Relaxed structures from a DFT study of the 180° domain wall on (10-10) in wurtzite Al0.926Zn0.037Ti0.037N

They can include metastable forms and reference structures, such as a clean host or a free molecule. Learned potentials proposed many of the starting structures, and made any amorphous part.

The alloy with the wall at one place (100 Al, 108 N, 4 Ti and 4 Zn atoms), relaxed in r2SCAN+rVV10:
216
Lattice="9.9725 0 0 0 9.3508 0 0.0093 1.5468 24.3531" pbc="T T T"
N 2.743 2.259 0.946
N 7.712 2.252 0.949
N 7.716 5.363 0.939
N 7.547 8.485 0.911
Al 9.633 2.241 0.959
Al 4.664 2.251 0.956
N 2.739 5.362 0.981
Al 4.685 5.362 0.971
Al 9.637 5.376 0.966
N 2.764 8.481 0.961
Al 4.715 8.487 0.957
Zn 9.661 8.481 0.971
Al 2.14 0.686 1.786
N 5.229 0.72 1.829
Al 7.127 0.685 1.807
N 0.248 3.808 1.825
Al 2.119 3.786 1.804
N 5.247 3.809 1.825
Al 7.147 3.806 1.81
N 5.228 6.897 1.823
Al 7.13 6.933 1.808
Al 2.14 6.955 1.849
N 0.299 0.79 1.885
N 0.299 6.827 1.886
N 2.759 0.663 3.619
Al 4.688 0.67 3.624
N 7.732 0.702 3.619
Al 9.618 0.67 3.607
N 2.753 3.834 3.608
Al 4.684 3.822 3.627
N 7.725 3.805 3.622
Al 9.618 3.83 3.619
N 2.755 6.926 3.638
Al 4.657 6.933 3.631
N 7.735 6.914 3.613
Al 9.625 6.915 3.621
N 5.284 8.479 4.414
Ti 2.192 2.24 4.53
Al 7.139 2.244 4.518
N 0.263 2.256 4.544
N 5.213 2.254 4.526
N 0.253 5.356 4.541
Al 2.145 5.4 4.536
N 5.239 5.364 4.524
Al 7.144 5.375 4.521
N 0.236 8.481 4.512
Al 2.135 8.454 4.544
Al 7.144 8.477 4.514
Al 4.689 2.243 6.348
N 7.731 2.255 6.313
N 2.743 5.363 6.321
Al 4.656 5.376 6.33
N 7.737 5.36 6.315
Al 9.624 5.364 6.329
N 2.603 8.482 6.329
Zn 4.635 8.478 6.32
N 7.743 8.481 6.32
Al 9.644 8.478 6.322
N 2.751 2.249 6.365
Al 9.616 2.253 6.357
N 0.236 0.703 7.235
Al 2.135 0.658 7.241
Al 7.135 0.683 7.216
N 0.255 3.807 7.232
Al 2.149 3.837 7.238
N 5.232 3.811 7.219
Al 7.131 3.814 7.209
N 0.238 6.909 7.231
Al 2.144 6.926 7.217
Al 7.133 6.923 7.216
N 5.277 0.778 7.281
N 5.276 6.83 7.277
N 2.742 0.69 9.033
Al 4.658 0.693 9.014
N 7.736 0.689 9.025
Al 9.623 0.689 9.023
N 2.748 3.813 9.021
Al 4.657 3.813 9.015
N 7.726 3.808 9.007
Al 9.624 3.814 9.02
N 2.744 6.916 9.019
Al 4.657 6.914 9.009
N 7.738 6.924 9.025
Al 9.627 6.916 9.016
Al 7.133 2.25 9.896
N 0.252 2.253 9.919
Al 2.146 2.258 9.88
N 5.232 2.256 9.928
N 0.254 5.362 9.921
Al 2.155 5.368 9.917
N 5.233 5.359 9.935
Al 7.132 5.367 9.904
N 0.256 8.481 9.917
Al 2.15 8.467 9.88
N 5.237 8.48 9.919
Al 7.14 8.48 9.906
N 2.754 2.284 11.696
Al 4.688 2.266 11.711
N 7.723 2.256 11.694
Al 9.614 2.273 11.7
N 2.748 5.36 11.715
Al 4.657 5.365 11.721
N 7.729 5.358 11.694
Al 9.624 5.367 11.712
N 2.759 8.448 11.699
Al 4.693 8.464 11.711
N 7.725 8.484 11.714
Al 9.619 8.454 11.701
N 0.247 3.805 12.614
Al 2.139 3.837 12.621
N 5.24 3.808 12.619
Al 7.144 3.816 12.605
N 0.26 6.923 12.601
Al 2.144 6.889 12.62
N 5.237 6.92 12.621
Al 7.144 6.91 12.613
N 0.269 10.042 12.599
Ti 2.189 10.041 12.601
N 5.212 10.043 12.612
Al 7.14 10.049 12.602
N 7.772 10.142 14.344
N 2.755 3.805 14.404
Al 4.649 3.815 14.418
N 7.735 3.81 14.404
Al 9.619 3.81 14.425
N 7.778 6.828 14.35
N 2.743 6.904 14.4
Al 4.645 6.92 14.436
Al 9.628 6.915 14.418
Al 4.671 10.036 14.434
Al 9.619 10.043 14.449
N 2.746 10.057 14.431
Al 7.135 2.263 15.242
Zn 7.156 8.476 15.221
N 0.257 2.254 15.29
Al 2.165 2.277 15.301
N 5.215 2.252 15.283
N 0.256 5.355 15.279
Al 2.168 5.359 15.29
N 5.231 5.354 15.277
Al 7.152 5.368 15.275
N 0.273 8.481 15.269
Al 2.208 8.454 15.308
N 5.072 8.489 15.312
N 7.235 2.282 17.14
N 2.271 2.244 17.172
Al 0.351 2.262 17.172
Al 5.289 2.256 17.164
N 2.251 5.348 17.168
Al 0.34 5.356 17.162
Al 5.322 5.374 17.168
N 7.251 5.361 17.161
Al 0.347 8.456 17.154
N 2.251 8.485 17.183
Al 5.288 8.457 17.154
N 7.215 8.454 17.261
N 4.694 6.911 17.937
Al 2.854 3.809 18.039
N 4.743 3.805 18.041
Al 7.832 3.833 18.045
N 9.72 3.801 18.039
Al 2.853 6.909 18.035
N 9.739 6.912 18.022
Al 2.857 10.035 18.038
N 4.759 10.044 18.047
Ti 7.783 10.029 18.045
N 9.728 10.033 18.037
Al 7.844 6.886 18.066
Al 0.358 3.799 19.842
N 2.248 3.789 19.83
N 7.245 3.795 19.841
Al 0.335 6.907 19.841
N 2.242 6.912 19.845
Zn 5.363 6.912 19.844
N 2.249 10.044 19.831
Al 5.337 3.803 19.855
N 7.385 6.901 19.858
Al 0.362 10.037 19.873
Al 5.306 10.03 19.872
N 7.236 10.036 19.899
Al 2.855 2.245 20.734
N 4.75 2.244 20.741
N 9.736 2.251 20.725
Al 2.864 5.345 20.7
N 9.75 5.339 20.747
Al 7.841 5.354 20.742
Al 2.858 8.479 20.703
N 9.75 8.475 20.729
Al 7.841 2.265 20.766
N 4.711 5.262 20.797
Al 7.846 8.44 20.76
N 4.706 8.561 20.798
Al 0.346 2.236 22.545
N 2.249 2.241 22.538
Al 5.344 2.239 22.548
N 7.228 2.249 22.542
Al 0.325 5.334 22.544
N 2.235 5.315 22.529
Al 5.348 5.326 22.527
Al 0.32 8.496 22.537
N 2.236 8.512 22.531
Al 5.344 8.504 22.532
N 7.232 8.458 22.549
N 7.241 5.357 22.553
N 9.706 10.039 23.311
Al 2.855 3.769 23.417
N 4.766 3.793 23.434
Al 7.815 3.791 23.425
N 9.74 3.794 23.422
Ti 2.783 6.915 23.423
N 4.727 6.91 23.414
Al 7.835 6.914 23.415
N 9.788 6.912 23.422
N 4.756 10.04 23.426
Al 7.826 10.034 23.43
Al 2.848 10.061 23.434
